Relaxed structures from a DFT study of a free-standing (100) film of 6 cation layers cut from antipolar orthorhombic (Pbca) Hf0.5Zr0.5O2; indexed on a 10.0 × 5.2 × 5.1 Å cell, Hf and Zr in alternate planes, with 1 × (O replaced by 2 F) on each face per 27 Å² cell

They can include metastable forms, forms that only their symmetry keeps from distorting, and reference structures, such as a clean host or a free molecule. Many lattices were held, and may come from another functional. Learned potentials proposed many of the starting structures, and made any amorphous part.

A film (4 F, 6 Hf, 22 O and 6 Zr atoms), relaxed in r2SCAN+rVV10:
38
Lattice="5.0634 0 0 0 5.2385 0 0 0 29.5" pbc="T T F"
F 1.939 0.754 7.006
F 2.075 3.308 7.572
O 4.651 4.252 7.613
Hf 1.23 5.016 8.492
Zr 3.815 2.854 8.64
O 0.029 1.34 9.385
O 2.524 1.206 9.57
O 2.53 3.935 9.904
O 0.006 3.842 10.074
Zr 3.814 0.169 10.893
Hf 1.306 2.394 10.896
O 0.643 0.675 11.846
O 3.198 1.99 11.832
O 3.172 4.6 12.644
O 0.695 3.275 12.664
Zr 3.833 2.793 13.591
Hf 1.293 5.043 13.599
O 0.004 1.244 14.527
O 2.522 1.364 14.513
O 2.545 3.863 14.974
O 0.027 3.984 14.989
Zr 3.779 0.174 15.911
Hf 1.256 2.424 15.903
O 1.853 0.656 16.838
O 4.439 1.982 16.857
O 1.905 3.295 17.655
O 4.413 4.611 17.67
Zr 3.797 2.789 18.608
Hf 1.242 5.014 18.606
O 2.541 1.224 19.429
O 0.017 1.316 19.597
O 0.024 3.827 19.931
O 2.519 3.96 20.118
Zr 3.795 0.236 20.862
Hf 1.317 2.397 21.009
F 0.472 0.689 21.93
O 2.959 1.634 21.889
F 0.602 3.373 22.494

A film (4 F, 6 Hf, 22 O and 6 Zr atoms), relaxed in r2SCAN+rVV10:
38
Lattice="5.0634 0 0 0 5.2385 0 0 0 29.5" pbc="T T F"
F 1.943 0.735 6.976
F 2.076 3.29 7.542
O 4.652 4.237 7.584
Hf 1.232 4.999 8.462
Zr 3.817 2.837 8.609
O 0.031 1.323 9.353
O 2.527 1.19 9.541
O 2.533 3.917 9.874
O 0.008 3.823 10.044
Zr 3.817 0.151 10.863
Hf 1.309 2.376 10.867
O 0.648 0.653 11.809
O 3.199 1.969 11.81
O 0.697 3.253 12.636
O 3.178 4.577 12.612
Zr 3.835 2.774 13.569
Hf 1.3 5.023 13.563
O 0.012 1.22 14.487
O 2.525 1.338 14.495
O 2.547 3.851 14.947
O 0.034 3.974 14.959
Zr 3.794 0.169 15.89
Hf 1.253 2.416 15.866
O 4.404 1.985 16.775
O 1.901 0.666 16.861
O 1.876 3.275 17.609
O 4.456 4.581 17.662
Zr 3.786 2.822 18.567
Hf 1.274 5.041 18.592
O 0.052 1.384 19.375
O 2.556 1.257 19.571
O 2.542 3.982 19.914
O 0.009 3.89 20.102
Hf 1.28 2.374 20.764
Zr 3.861 0.216 21.055
O 0.387 1.045 21.882
F 2.936 1.963 21.91
F 3.107 4.496 22.524

A film (4 F, 6 Hf, 22 O and 6 Zr atoms), relaxed in r2SCAN+rVV10:
38
Lattice="5.0634 0 0 0 5.2385 0 0 0 29.6" pbc="T T F"
F 4.49 1.89 6.992
O 2.155 3.676 7.642
F 4.672 4.597 7.614
Zr 3.748 2.85 8.467
Hf 1.266 5.006 8.76
O 2.538 1.284 9.424
O 0.004 1.379 9.604
O 5.053 3.89 9.952
O 2.496 4.015 10.147
Hf 1.272 2.436 10.93
Zr 3.824 0.218 10.956
O 0.674 0.664 11.905
O 3.152 1.973 11.868
O 0.645 3.294 12.664
O 3.208 4.614 12.745
Zr 3.813 2.803 13.64
Hf 1.296 5.047 13.649
O 0.003 1.24 14.563
O 2.51 1.361 14.574
O 2.531 3.859 15.038
O 0.024 3.98 15.027
Zr 3.784 0.183 15.961
Hf 1.238 2.428 15.952
O 1.89 0.675 16.937
O 4.389 1.995 16.855
O 1.86 3.284 17.696
O 4.445 4.592 17.734
Zr 3.774 2.837 18.646
Hf 1.262 5.055 18.671
O 0.038 1.396 19.453
O 2.544 1.271 19.649
O 2.53 3.998 19.996
O 5.059 3.904 20.178
Hf 1.268 2.387 20.841
Zr 3.849 0.23 21.134
O 0.377 1.059 21.96
F 2.924 1.977 21.988
F 3.104 4.51 22.608
